Relaxed structures from a DFT study of a Si dangling bond (backed by two Si and one O) near the interface of SiO2 on Si(001) (model 3)

They can include metastable forms and reference structures, such as a clean host or a free molecule. Learned potentials proposed many of the starting structures, and made any amorphous part.

A periodic cell (H5O69Si133, charge -1), relaxed in r2SCAN:
207
Lattice="10.8886 0 0 0 10.8886 0 0.5359 0.1607 30.0152" pbc="T T T"
O 2.825 8.192 0.168
O 8.336 2.701 0.271
Si 1.458 1.389 0.404
Si 4.399 4.129 0.645
Si 1.666 7.108 0.62
Si 3.921 9.339 0.667
Si 7.261 1.563 0.789
Si 7.467 7.37 0.794
Si 9.148 9.1 0.757
Si 9.48 3.747 0.86
Si 2.765 0.083 1.934
Si 2.826 5.42 1.869
Si 8.345 5.499 1.985
Si 0.101 8.216 1.982
Si 5.585 8.215 1.957
Si 0.175 2.545 2.072
Si 5.669 2.767 2.057
Si 8.322 10.85 2.111
Si 4.213 1.361 3.308
Si 1.483 4.066 3.303
Si 4.231 6.767 3.276
Si 1.485 9.577 3.341
Si 6.985 4.156 3.403
Si 9.725 6.79 3.384
Si 6.858 9.569 3.416
Si 9.691 1.303 3.472
Si 2.851 8.149 4.64
Si 2.866 2.736 4.677
Si 8.313 2.725 4.737
Si 0.179 5.424 4.728
Si 5.565 5.464 4.728
Si 8.291 8.168 4.696
Si 5.538 0.047 4.758
Si 0.154 10.852 4.798
Si 1.512 1.375 6.08
Si 6.929 1.393 6.102
Si 4.213 4.087 6.075
Si 9.687 4.072 6.087
Si 1.53 6.804 6.07
Si 6.938 6.822 6.084
Si 4.181 9.518 6.056
Si 9.645 9.504 6.105
Si 8.307 5.437 7.425
Si 0.139 8.145 7.432
Si 5.563 8.186 7.434
Si 2.846 10.886 7.435
Si 8.294 10.898 7.449
Si 0.147 2.714 7.457
Si 5.572 2.745 7.451
Si 2.869 5.448 7.452
Si 4.205 1.373 8.782
Si 9.659 1.36 8.826
Si 1.51 4.074 8.808
Si 6.949 4.093 8.809
Si 4.225 6.818 8.821
Si 9.673 6.785 8.791
Si 1.478 9.525 8.797
Si 6.916 9.549 8.806
Si 8.29 8.15 10.118
Si 2.874 2.722 10.172
Si 8.294 2.731 10.19
Si 11.03 5.422 10.155
Si 5.6 5.454 10.174
Si 2.844 8.184 10.172
Si 5.549 10.93 10.154
Si 11.021 10.876 10.178
Si 1.518 1.352 11.524
Si 6.88 1.397 11.545
Si 4.247 4.087 11.537
Si 9.678 4.088 11.547
Si 1.502 6.772 11.516
Si 6.964 6.814 11.535
Si 9.625 9.494 11.491
Si 4.192 9.587 11.523
Si 10.96 8.086 12.83
Si 5.58 8.221 12.818
Si 8.216 10.841 12.81
Si 11.059 2.708 12.866
Si 2.908 5.45 12.892
Si 8.323 5.452 12.923
Si 5.565 2.774 12.987
Si 2.852 10.922 12.952
Si 9.596 1.312 14.074
Si 1.428 9.433 14.131
Si 1.563 4.057 14.233
Si 4.279 6.892 14.209
Si 6.969 4.159 14.349
Si 9.664 6.792 14.335
Si 6.887 9.525 14.259
Si 4.203 1.411 14.385
Si 10.883 10.749 15.389
Si 8.376 2.675 15.54
Si 2.81 8.173 15.527
Si 11.102 5.391 15.599
Si 8.263 8.194 15.648
Si 5.763 5.76 15.658
Si 5.582 10.904 15.681
Si 3.046 2.975 15.763
O 1.067 0.879 16.104
Si 10.11 3.645 16.79
Si 7.265 1.15 16.935
Si 4.216 4.63 16.873
Si 1.788 6.563 16.902
Si 3.999 9.632 16.892
Si 9.403 9.758 16.912
Si 0.822 2.005 17.242
O 2.337 2.603 17.258
Si 6.91 7.133 17.261
O 3.011 5.608 17.44
O 8.347 10.908 17.449
H 3.093 10.563 17.623
O 6.748 1.992 18.239
O 5.009 4.005 18.152
H 9.715 4.019 18.161
O 1.07 7.206 18.217
O 9.99 8.997 18.246
Si 5.375 8.538 18.383
O 11.192 1.208 18.554
Si 6.307 3.405 18.892
O 7.553 4.454 18.91
O 9.552 6.438 18.963
Si 10.612 7.676 18.964
Si 7.975 6.022 19.139
O 5.988 9.819 19.239
O 4.765 7.518 19.531
Si 10.912 1.228 20.142
O 5.843 3.129 20.4
O 9.323 1.17 20.506
O 11.033 8.118 20.463
O 4.663 0.792 20.748
O 0.663 2.595 20.684
O 7.705 6.31 20.731
Si 5.648 10.402 20.719
O 0.693 10.765 20.753
O 3.251 2.955 21.012
Si 4.553 7.67 21.136
Si 4.714 2.338 21.237
O 1.589 4.961 21.394
Si 10.927 9.43 21.407
O 7.032 10.887 21.37
O 3.026 7.266 21.478
O 4.908 9.206 21.535
Si 8.589 0.249 21.636
Si 1.78 3.343 21.573
O 9.346 9.707 21.656
O 5.508 6.689 21.983
Si 6.999 6.107 22.185
Si 2.323 6.072 22.316
O 6.958 4.55 22.651
O 5.202 2.504 22.773
O 0.784 9.165 22.804
O 8.736 0.969 23.063
O 1.522 2.829 23.077
O 3.47 5.254 23.11
O 1.324 6.686 23.418
O 7.709 6.959 23.365
Si 6.183 3.489 23.616
H 1.944 3.257 23.831
Si 0.66 8.052 23.969
O 10.011 7.741 24.262
Si 8.085 1.206 24.52
O 7.194 2.558 24.458
O 5.303 4.339 24.673
Si 3.895 5.122 24.658
Si 8.574 7.21 24.714
O 7.183 10.795 24.925
O 2.694 4.236 25.299
O 4.042 6.577 25.328
O 1.369 8.583 25.296
O 9.317 1.441 25.532
O 8.714 5.803 25.515
O 7.946 8.36 25.674
O 5.432 8.825 25.732
Si 6.876 9.554 25.939
H 2.818 10.575 25.861
O 0.752 2.688 26.177
Si 4.54 7.654 26.438
Si 2.134 9.421 26.454
Si 2.031 3.569 26.625
Si 10.152 2.228 26.669
O 9.35 3.608 26.994
Si 8.981 5.192 26.999
O 3.244 8.388 27.075
O 3.156 2.625 27.276
O 5.328 4.139 27.43
O 6.924 10.185 27.432
O 5.404 6.82 27.531
O 1.067 9.944 27.545
O 1.646 4.779 27.61
O 10.214 6.04 27.652
O 5.372 1.441 27.776
O 7.622 5.383 27.843
O 10.333 1.169 27.88
Si 4.568 2.82 28.031
Si 6.036 5.439 28.117
Si 6.153 0.224 28.523
Si 0.583 5.538 28.564
Si 11.016 10.754 28.598
O 9.901 9.719 29.183
O 1.386 6.733 29.296
O 5.116 10.168 29.326
H 7.715 7.302 29.374
O 7.23 0.92 29.496
O 4.386 3.16 29.599
O 10.858 4.484 29.601
O 5.778 5.367 29.72
O 0.94 0.316 29.9

A periodic cell (H5O69Si133, charge +1), relaxed in HSE06:
207
Lattice="10.8886 0 0 0 10.8886 0 0.5359 0.1607 30.0152" pbc="T T T"
O 2.816 8.139 0.178
O 8.331 2.672 0.265
Si 1.647 7.059 0.624
Si 3.976 9.21 0.638
Si 4.286 4.057 0.67
Si 7.237 1.543 0.764
Si 9.442 3.756 0.798
Si 7.524 7.382 0.754
Si 9.217 9.136 0.78
Si 1.291 1.101 1.013
Si 2.817 5.418 1.909
Si 5.655 2.745 2.035
Si 8.357 5.505 1.958
Si 0.115 8.18 2.007
Si 5.635 8.16 1.955
Si 2.951 10.801 2.067
Si 8.297 10.842 2.108
Si 0.075 2.68 2.193
Si 4.258 6.747 3.289
Si 4.271 1.376 3.383
Si 1.529 4.094 3.388
Si 6.986 4.149 3.368
Si 9.728 6.763 3.399
Si 1.46 9.517 3.411
Si 6.863 9.543 3.426
Si 9.664 1.241 3.512
Si 2.879 2.715 4.733
Si 8.318 2.739 4.736
Si 5.587 5.444 4.734
Si 2.899 8.129 4.675
Si 8.297 8.146 4.705
Si 0.173 5.424 4.775
Si 0.163 10.838 4.842
Si 5.568 10.904 4.797
Si 1.521 1.36 6.121
Si 6.959 1.381 6.111
Si 4.241 4.079 6.096
Si 9.689 4.06 6.114
Si 1.546 6.8 6.091
Si 6.948 6.804 6.096
Si 4.201 9.506 6.095
Si 9.646 9.477 6.124
Si 8.313 5.428 7.442
Si 0.153 8.134 7.448
Si 0.15 2.703 7.479
Si 5.598 2.731 7.46
Si 2.888 5.44 7.464
Si 5.581 8.166 7.454
Si 2.858 10.869 7.463
Si 8.31 10.886 7.463
Si 9.669 1.346 8.843
Si 4.226 1.362 8.789
Si 1.521 4.069 8.814
Si 6.963 4.081 8.823
Si 4.238 6.806 8.837
Si 9.686 6.772 8.799
Si 1.489 9.511 8.814
Si 6.929 9.538 8.815
Si 8.305 8.14 10.119
Si 2.892 2.716 10.167
Si 8.304 2.718 10.199
Si 5.612 5.441 10.181
Si 11.042 5.414 10.16
Si 2.854 8.17 10.183
Si 5.563 10.918 10.16
Si 11.033 10.863 10.185
Si 1.535 1.343 11.514
Si 4.258 4.077 11.537
Si 9.69 4.079 11.545
Si 1.512 6.76 11.523
Si 6.977 6.805 11.53
Si 9.636 9.482 11.493
Si 4.202 9.577 11.523
Si 6.889 1.387 11.55
Si 10.969 8.078 12.83
Si 5.59 8.21 12.809
Si 8.225 10.827 12.804
Si 11.074 2.699 12.851
Si 2.921 5.439 12.889
Si 8.333 5.444 12.914
Si 2.864 10.915 12.945
Si 5.573 2.764 12.985
Si 9.611 1.303 14.052
Si 1.441 9.428 14.122
Si 1.572 4.044 14.218
Si 4.292 6.881 14.198
Si 6.894 9.513 14.248
Si 6.977 4.155 14.335
Si 9.667 6.784 14.325
Si 4.21 1.401 14.376
Si 10.887 10.743 15.374
Si 8.39 2.667 15.506
Si 2.826 8.165 15.509
Si 11.111 5.381 15.57
Si 5.772 5.753 15.646
Si 8.256 8.177 15.636
Si 5.591 10.893 15.664
Si 3.046 2.961 15.752
O 1.058 0.869 16.1
Si 10.115 3.642 16.757
Si 7.276 1.149 16.905
Si 4.221 4.619 16.855
Si 1.795 6.552 16.875
Si 4.01 9.625 16.875
Si 9.4 9.747 16.884
Si 0.819 2.001 17.233
O 2.334 2.594 17.235
Si 6.909 7.126 17.258
O 3.017 5.6 17.404
O 8.351 10.902 17.408
H 3.096 10.562 17.582
O 5.025 4.006 18.126
H 9.693 4.037 18.111
O 6.764 2.006 18.193
O 1.067 7.195 18.177
O 9.995 8.982 18.203
Si 5.372 8.537 18.384
O 11.182 1.227 18.55
Si 6.316 3.402 18.872
O 7.556 4.455 18.908
O 9.556 6.437 18.945
Si 10.617 7.67 18.933
Si 7.985 6.017 19.132
O 5.971 9.821 19.235
O 4.765 7.519 19.527
Si 10.906 1.235 20.137
O 5.843 3.106 20.37
O 11.048 8.125 20.422
O 9.319 1.173 20.51
O 0.653 2.6 20.683
O 7.72 6.319 20.721
Si 5.638 10.399 20.717
O 0.687 10.77 20.741
O 4.655 0.787 20.76
O 3.249 2.961 20.984
Si 4.56 7.668 21.132
Si 4.707 2.339 21.214
O 1.584 4.95 21.428
Si 10.921 9.427 21.369
O 7.027 10.88 21.361
O 3.042 7.243 21.482
O 4.903 9.203 21.533
Si 8.585 0.23 21.613
Si 1.782 3.33 21.562
O 9.339 9.689 21.609
O 5.528 6.702 21.981
Si 7.016 6.118 22.169
Si 2.334 6.063 22.326
O 6.97 4.563 22.635
O 5.187 2.537 22.751
O 0.753 9.151 22.779
O 8.739 0.909 23.064
O 1.551 2.782 23.06
O 3.477 5.241 23.125
O 1.359 6.697 23.44
O 7.728 6.956 23.365
Si 6.19 3.499 23.58
H 2.021 3.18 23.795
Si 0.661 8.056 23.951
O 10.033 7.705 24.301
O 7.196 2.551 24.41
Si 8.051 1.185 24.484
O 5.341 4.341 24.678
Si 3.92 5.091 24.654
Si 8.573 7.226 24.713
O 7.117 10.803 24.908
O 2.765 4.156 25.314
O 1.354 8.64 25.274
O 4.026 6.534 25.356
O 9.251 1.412 25.546
O 8.666 5.845 25.573
O 7.956 8.402 25.657
O 5.434 8.77 25.754
H 2.911 10.574 25.782
Si 6.85 9.556 25.91
O 0.679 2.731 26.079
Si 4.517 7.618 26.444
Si 2.184 9.453 26.384
Si 10.104 2.257 26.606
Si 1.957 3.577 26.575
O 9.302 3.615 26.986
Si 8.888 5.183 27.025
O 3.233 8.392 27.056
O 2.943 2.593 27.399
O 6.867 10.219 27.403
O 5.153 4.075 27.507
O 1.539 4.831 27.5
O 1.17 10.05 27.508
O 5.321 6.771 27.583
O 7.501 5.287 27.846
O 10.073 6.014 27.795
O 10.37 1.242 27.856
O 5.207 1.414 27.886
Si 4.378 2.779 28.104
Si 5.923 5.371 28.131
Si 6.102 0.214 28.513
Si 11.15 10.888 28.524
Si 0.53 5.512 28.55
O 1.346 6.674 29.331
H 7.743 7.29 29.345
O 10.147 9.885 29.298
O 5.12 10.117 29.343
O 7.19 0.913 29.479
O 10.946 4.37 29.591
O 1.247 0.64 29.684
O 4.096 3.097 29.689
O 5.678 5.259 29.737

A periodic cell (H5O69Si133, net moment 1 μB), relaxed in HSE06:
207
Lattice="10.8886 0 0 0 10.8886 0 0.5359 0.1607 30.0152" pbc="T T T"
O 2.826 8.166 0.19
O 8.325 2.697 0.283
Si 1.665 7.083 0.64
Si 4.353 4.101 0.656
Si 3.952 9.279 0.667
Si 1.444 1.319 0.784
Si 7.247 1.558 0.79
Si 9.452 3.76 0.843
Si 7.514 7.396 0.794
Si 9.21 9.142 0.802
Si 2.828 5.417 1.898
Si 8.35 5.511 1.987
Si 0.12 8.194 2.021
Si 5.615 8.19 1.966
Si 2.856 10.858 2.042
Si 5.659 2.759 2.056
Si 8.305 10.856 2.133
Si 0.088 2.613 2.167
Si 4.247 6.758 3.293
Si 4.244 1.367 3.358
Si 1.503 4.079 3.35
Si 6.984 4.154 3.397
Si 9.73 6.776 3.408
Si 1.478 9.532 3.41
Si 6.857 9.557 3.435
Si 9.659 1.274 3.525
Si 2.87 2.725 4.712
Si 5.575 5.455 4.74
Si 2.877 8.127 4.681
Si 8.293 8.158 4.71
Si 5.549 0.031 4.791
Si 8.303 2.735 4.759
Si 0.177 5.419 4.765
Si 0.155 10.843 4.833
Si 1.514 1.368 6.108
Si 6.935 1.387 6.121
Si 4.223 4.083 6.091
Si 9.684 4.067 6.112
Si 1.537 6.793 6.095
Si 6.941 6.814 6.097
Si 4.189 9.509 6.088
Si 9.642 9.49 6.124
Si 8.307 5.434 7.44
Si 0.143 8.136 7.445
Si 0.145 2.708 7.474
Si 5.577 2.738 7.464
Si 2.877 5.438 7.468
Si 5.572 8.175 7.452
Si 2.848 10.877 7.454
Si 8.298 10.891 7.462
Si 4.21 1.366 8.79
Si 9.66 1.353 8.838
Si 1.512 4.069 8.817
Si 6.952 4.087 8.819
Si 4.229 6.811 8.833
Si 9.676 6.778 8.799
Si 1.479 9.516 8.807
Si 6.92 9.543 8.816
Si 8.295 8.145 10.119
Si 2.878 2.716 10.171
Si 8.294 2.724 10.194
Si 5.603 5.447 10.178
Si 11.032 5.419 10.158
Si 2.845 8.177 10.177
Si 5.552 10.924 10.158
Si 11.023 10.868 10.18
Si 1.522 1.345 11.515
Si 6.88 1.392 11.546
Si 4.248 4.081 11.533
Si 9.679 4.084 11.542
Si 1.503 6.767 11.518
Si 6.967 6.81 11.529
Si 9.627 9.488 11.49
Si 4.192 9.582 11.52
Si 11.062 2.703 12.849
Si 10.96 8.084 12.826
Si 5.58 8.216 12.806
Si 8.216 10.833 12.802
Si 2.912 5.444 12.884
Si 8.323 5.449 12.912
Si 2.853 10.918 12.943
Si 5.563 2.769 12.981
Si 9.601 1.309 14.052
Si 1.432 9.433 14.122
Si 1.562 4.049 14.213
Si 4.282 6.887 14.195
Si 6.883 9.518 14.244
Si 6.967 4.159 14.332
Si 9.658 6.789 14.32
Si 4.2 1.406 14.373
Si 10.878 10.748 15.372
Si 8.378 2.672 15.505
Si 2.816 8.169 15.508
Si 11.103 5.388 15.565
Si 5.762 5.757 15.642
Si 8.247 8.182 15.631
Si 3.037 2.968 15.746
Si 5.582 10.898 15.662
O 1.05 0.868 16.107
Si 10.105 3.649 16.751
Si 4.211 4.624 16.849
Si 7.266 1.152 16.902
Si 1.787 6.556 16.872
Si 4.004 9.627 16.873
Si 9.39 9.751 16.879
Si 0.809 2.01 17.227
O 2.325 2.601 17.231
Si 6.902 7.128 17.253
O 3.008 5.603 17.404
O 8.342 10.905 17.408
H 3.093 10.561 17.589
O 5.014 4.007 18.122
H 9.69 4.043 18.109
O 6.753 2.007 18.194
O 1.057 7.197 18.176
O 9.985 8.985 18.2
Si 5.368 8.538 18.379
O 11.172 1.247 18.551
Si 6.306 3.405 18.867
O 7.546 4.457 18.903
O 9.547 6.44 18.944
Si 10.608 7.674 18.928
Si 7.975 6.02 19.128
O 5.971 9.82 19.231
O 4.763 7.521 19.526
Si 10.901 1.244 20.137
O 5.832 3.114 20.366
O 11.039 8.131 20.417
O 9.316 1.182 20.512
O 0.651 2.602 20.695
O 7.713 6.317 20.718
Si 5.639 10.4 20.712
O 0.684 10.775 20.726
O 4.656 0.788 20.751
O 3.244 2.953 20.997
Si 4.558 7.671 21.131
Si 4.706 2.338 21.216
O 1.591 4.955 21.413
Si 10.921 9.435 21.364
O 7.027 10.882 21.355
O 3.039 7.252 21.477
O 4.902 9.206 21.53
Si 8.582 0.238 21.618
Si 1.78 3.337 21.572
O 9.341 9.7 21.611
O 5.526 6.705 21.979
Si 7.014 6.118 22.171
Si 2.326 6.072 22.319
O 6.963 4.562 22.633
O 5.196 2.526 22.748
O 0.768 9.165 22.764
O 8.73 0.922 23.064
O 1.541 2.81 23.074
O 3.467 5.259 23.126
O 1.328 6.7 23.413
O 7.732 6.955 23.36
Si 6.186 3.498 23.584
H 1.982 3.228 23.817
Si 0.661 8.07 23.941
O 10.024 7.755 24.278
O 7.195 2.558 24.416
Si 8.068 1.202 24.499
O 5.323 4.341 24.664
Si 3.913 5.113 24.659
Si 8.582 7.234 24.709
O 7.151 10.815 24.939
O 2.74 4.205 25.318
O 4.05 6.56 25.343
O 1.382 8.63 25.251
O 9.29 1.452 25.522
O 8.715 5.846 25.546
O 7.946 8.391 25.657
O 5.432 8.809 25.754
H 2.876 10.589 25.826
Si 6.863 9.564 25.935
O 0.723 2.721 26.134
Si 4.528 7.644 26.445
Si 2.159 9.447 26.404
Si 10.13 2.257 26.63
Si 2 3.582 26.61
O 9.331 3.627 26.984
Si 8.944 5.203 27.013
O 3.23 8.394 27.056
O 3.054 2.616 27.358
O 6.895 10.199 27.433
O 5.255 4.118 27.458
O 1.094 9.995 27.492
O 1.595 4.807 27.57
O 5.357 6.805 27.565
O 10.148 6.033 27.744
O 5.303 1.436 27.829
O 7.565 5.357 27.835
O 10.341 1.214 27.854
Si 4.492 2.812 28.06
Si 5.986 5.416 28.122
Si 6.13 0.225 28.529
Si 11.122 10.858 28.549
Si 0.56 5.525 28.576
O 1.369 6.699 29.337
O 10.086 9.857 29.293
H 7.755 7.305 29.38
O 5.112 10.162 29.352
O 7.209 0.92 29.502
O 4.261 3.145 29.63
O 10.91 4.421 29.614
O 1.218 0.567 29.676
O 5.742 5.316 29.727

A periodic cell (H5O69Si133, charge -1), relaxed in HSE06:
207
Lattice="10.8886 0 0 0 10.8886 0 0.5359 0.1607 30.0152" pbc="T T T"
O 2.843 8.158 0.197
O 8.34 2.7 0.295
Si 4.318 4.084 0.68
Si 1.671 7.091 0.662
Si 3.962 9.274 0.697
Si 7.267 1.558 0.805
Si 7.564 7.423 0.789
Si 9.29 9.197 0.829
Si 9.486 3.746 0.865
Si 0.779 0.565 1.099
Si 2.839 5.431 1.928
Si 8.378 5.514 1.989
Si 5.647 8.193 1.974
Si 2.853 10.872 2.021
Si 0.161 2.595 2.124
Si 5.664 2.757 2.059
Si 0.15 8.219 2.053
Si 8.35 10.875 2.151
Si 4.252 1.351 3.346
Si 1.503 4.081 3.35
Si 4.273 6.77 3.308
Si 7.001 4.157 3.394
Si 9.758 6.77 3.415
Si 1.539 9.523 3.421
Si 6.878 9.574 3.436
Si 9.693 1.327 3.513
Si 2.884 2.725 4.7
Si 5.595 5.454 4.74
Si 2.905 8.118 4.72
Si 8.316 8.163 4.704
Si 5.563 0.037 4.795
Si 8.316 2.743 4.774
Si 0.197 5.418 4.779
Si 0.176 10.851 4.798
Si 1.526 1.365 6.097
Si 6.948 1.39 6.127
Si 4.237 4.08 6.085
Si 9.699 4.074 6.122
Si 1.555 6.786 6.115
Si 6.963 6.819 6.094
Si 4.217 9.514 6.102
Si 9.67 9.502 6.109
Si 8.325 5.444 7.444
Si 0.16 8.147 7.442
Si 0.162 2.704 7.471
Si 5.59 2.74 7.465
Si 2.894 5.43 7.475
Si 5.597 8.178 7.456
Si 2.862 10.883 7.454
Si 8.32 10.893 7.456
Si 4.222 1.371 8.791
Si 9.678 1.353 8.836
Si 1.528 4.063 8.819
Si 6.967 4.092 8.816
Si 4.247 6.812 8.831
Si 9.694 6.79 8.798
Si 1.495 9.522 8.807
Si 6.945 9.546 8.815
Si 8.315 8.152 10.124
Si 2.892 2.715 10.177
Si 8.31 2.726 10.19
Si 5.619 5.45 10.179
Si 11.048 5.421 10.152
Si 2.861 8.179 10.173
Si 5.569 10.926 10.152
Si 11.039 10.871 10.181
Si 1.536 1.346 11.519
Si 6.894 1.395 11.542
Si 4.263 4.084 11.533
Si 9.694 4.087 11.537
Si 1.518 6.768 11.514
Si 6.982 6.813 11.529
Si 9.644 9.493 11.493
Si 4.207 9.585 11.515
Si 11.074 2.707 12.847
Si 10.975 8.084 12.823
Si 5.593 8.219 12.803
Si 8.23 10.838 12.802
Si 2.925 5.447 12.882
Si 8.338 5.45 12.909
Si 2.868 10.918 12.943
Si 5.577 2.77 12.978
Si 9.613 1.314 14.051
Si 1.444 9.434 14.118
Si 1.574 4.053 14.211
Si 4.292 6.891 14.191
Si 6.894 9.522 14.241
Si 6.979 4.161 14.329
Si 9.671 6.792 14.317
Si 4.213 1.408 14.371
Si 10.89 10.75 15.367
Si 8.389 2.675 15.505
Si 2.824 8.17 15.506
Si 11.114 5.391 15.563
Si 5.772 5.759 15.637
Si 8.257 8.184 15.627
Si 3.048 2.97 15.742
Si 5.593 10.9 15.66
O 1.063 0.866 16.107
Si 10.117 3.652 16.749
Si 4.221 4.627 16.843
Si 7.278 1.153 16.9
Si 1.796 6.556 16.87
Si 4.011 9.628 16.866
Si 9.4 9.753 16.871
Si 0.821 2.014 17.22
O 2.337 2.603 17.231
Si 6.911 7.128 17.249
O 3.019 5.605 17.406
O 8.354 10.907 17.409
H 3.106 10.558 17.594
O 5.026 4.009 18.116
H 9.708 4.04 18.111
O 6.766 2.008 18.195
O 1.065 7.193 18.178
O 9.995 8.986 18.194
Si 5.373 8.534 18.367
O 11.178 1.251 18.543
Si 6.315 3.407 18.862
O 7.556 4.459 18.906
O 9.55 6.442 18.948
Si 10.613 7.675 18.924
Si 7.977 6.025 19.131
O 5.97 9.821 19.218
O 4.771 7.52 19.52
Si 10.895 1.249 20.126
O 5.835 3.116 20.36
O 11.04 8.135 20.412
O 9.308 1.187 20.492
O 4.648 0.794 20.729
O 0.641 2.606 20.689
O 7.712 6.32 20.721
Si 5.63 10.406 20.693
O 0.676 10.781 20.718
O 3.236 2.952 20.961
Si 4.557 7.678 21.122
Si 4.698 2.344 21.198
O 7.017 10.889 21.333
O 1.6 4.957 21.377
Si 10.911 9.441 21.354
O 3.037 7.259 21.461
O 4.889 9.218 21.514
Si 8.571 0.245 21.598
Si 1.78 3.342 21.552
O 9.328 9.706 21.588
O 5.527 6.726 21.981
Si 7.011 6.13 22.178
Si 2.318 6.076 22.295
O 6.941 4.573 22.632
O 5.168 2.54 22.732
O 0.75 9.175 22.756
O 8.708 0.93 23.04
O 1.553 2.823 23.057
O 3.455 5.277 23.119
O 1.283 6.692 23.356
O 7.737 6.962 23.363
Si 6.158 3.507 23.579
H 1.971 3.254 23.808
Si 0.655 8.065 23.922
O 10.021 7.77 24.289
O 7.164 2.557 24.395
Si 8.05 1.21 24.48
O 5.295 4.344 24.659
Si 3.89 5.127 24.659
Si 8.578 7.247 24.723
O 7.141 10.819 24.925
O 1.439 8.592 25.202
O 2.707 4.227 25.304
O 4.044 6.573 25.336
O 9.283 1.491 25.468
O 8.704 5.864 25.56
O 7.944 8.413 25.658
O 5.434 8.805 25.768
H 2.899 10.57 25.785
Si 6.855 9.581 25.945
O 0.702 2.746 26.121
Si 2.167 9.441 26.369
Si 4.524 7.642 26.458
Si 10.109 2.273 26.608
Si 1.981 3.598 26.609
O 9.307 3.638 26.97
Si 8.93 5.214 27.03
O 3.225 8.399 27.057
O 3.039 2.626 27.33
O 1.046 9.993 27.383
O 6.888 10.235 27.428
O 5.235 4.095 27.487
O 1.583 4.83 27.561
O 5.336 6.784 27.57
O 10.285 1.195 27.793
O 7.543 5.354 27.836
O 10.138 6.041 27.753
O 5.264 1.432 27.884
Si 4.443 2.805 28.101
Si 5.965 5.397 28.144
Si 11.163 10.897 28.485
Si 6.126 0.23 28.56
Si 0.556 5.536 28.59
O 10.184 9.901 29.315
O 1.364 0.726 29.434
O 1.373 6.702 29.353
H 7.741 7.286 29.397
O 5.144 10.131 29.371
O 7.22 0.929 29.509
O 10.905 4.423 29.608
O 4.166 3.152 29.659
O 5.718 5.292 29.741
